Relaxed surfaces of MnZn2 (I4/mmm)

Miller indices refer to the conventional cell with roughly a = 2.7 Å, c = 11.1 Å. A slab's termination, or an adsorbate's site, needn't be the most stable one. Unless it was free, the lattice is the bulk crystal's, which may come from another functional.

A (001) slab (3 Mn and 6 Zn atoms, net moment 10.4 μB), relaxed in r2SCAN:
9
Lattice="2.7803 0 0 0 2.7803 0 0 0 29.0235" pbc="T T F"
Zn 0 0 7.367
Mn 1.39 1.39 9.061
Zn 0 0 10.871
Zn 1.39 1.39 12.668
Mn 0 0 14.512
Zn 1.39 1.39 16.355
Zn 0 0 18.152
Mn 1.39 1.39 19.962
Zn 0 0 21.657

A (103) slab (5 Mn and 10 Zn atoms, net moment 19.6 μB), relaxed in r2SCAN:
15
Lattice="2.7803 0 0 -1.3901 6.9154 0 0 0 23.1713" pbc="T T F"
Zn 0 5.866 7.036
Zn 0 1.178 7.109
Mn 1.39 3.573 7.086
Mn 1.39 1.879 9.347
Zn 0 4.214 9.352
Zn 1.39 6.479 9.365
Mn 1.39 0.209 11.586
Zn 0 2.534 11.581
Zn 1.39 4.799 11.59
Zn 0 0.853 13.806
Zn 1.39 3.119 13.82
Mn 0 5.454 13.824
Zn 1.39 1.466 16.135
Mn 0 3.76 16.085
Zn 1.39 6.155 16.062

A (107) slab (8 Mn and 16 Zn atoms, net moment 30.2 μB), relaxed in r2SCAN:
24
Lattice="2.7803 0 0 -1.3901 11.1858 0 0 0 25.7348" pbc="T T F"
Zn 0 2.023 7.43
Mn 1.39 4.219 8.022
Zn 1.39 10.781 8.704
Zn 0 6.267 8.92
Mn 1.39 1.618 9.556
Zn 1.39 8.256 9.794
Zn 0 3.754 10.316
Mn 0 10.261 10.855
Zn 1.39 5.766 11.26
Zn 0 1.209 11.765
Mn 0 7.856 12.16
Zn 1.39 3.328 12.562
Zn 1.39 9.972 13.172
Mn 0 5.444 13.575
Zn 1.39 0.905 13.97
Zn 1.39 7.535 14.475
Mn 0 3.039 14.88
Zn 0 9.547 15.419
Zn 1.39 5.045 15.941
Mn 0 0.497 16.179
Zn 0 7.033 16.814
Zn 1.39 2.519 17.031
Mn 1.39 9.082 17.712
Zn 1.39 0.091 18.305

A (105) slab (6 Mn and 12 Zn atoms, net moment 23.4 μB), relaxed in r2SCAN:
18
Lattice="2.7803 0 0 -1.3901 8.8737 0 0 0 24.1001" pbc="T T F"
Zn 0 2.627 7.368
Mn 1.39 4.865 7.643
Zn 0 7.028 8.23
Zn 0 0.263 8.779
Mn 1.39 2.401 9.55
Zn 0 4.665 9.973
Zn 1.39 6.81 10.594
Mn 1.39 0.151 11.165
Zn 0 2.403 11.848
Zn 1.39 4.618 12.253
Mn 0 6.87 12.935
Zn 0 0.211 13.506
Zn 1.39 2.356 14.128
Mn 0 4.62 14.55
Zn 1.39 6.758 15.321
Zn 0 8.867 15.87
Mn 0 2.156 16.457
Zn 1.39 4.394 16.732
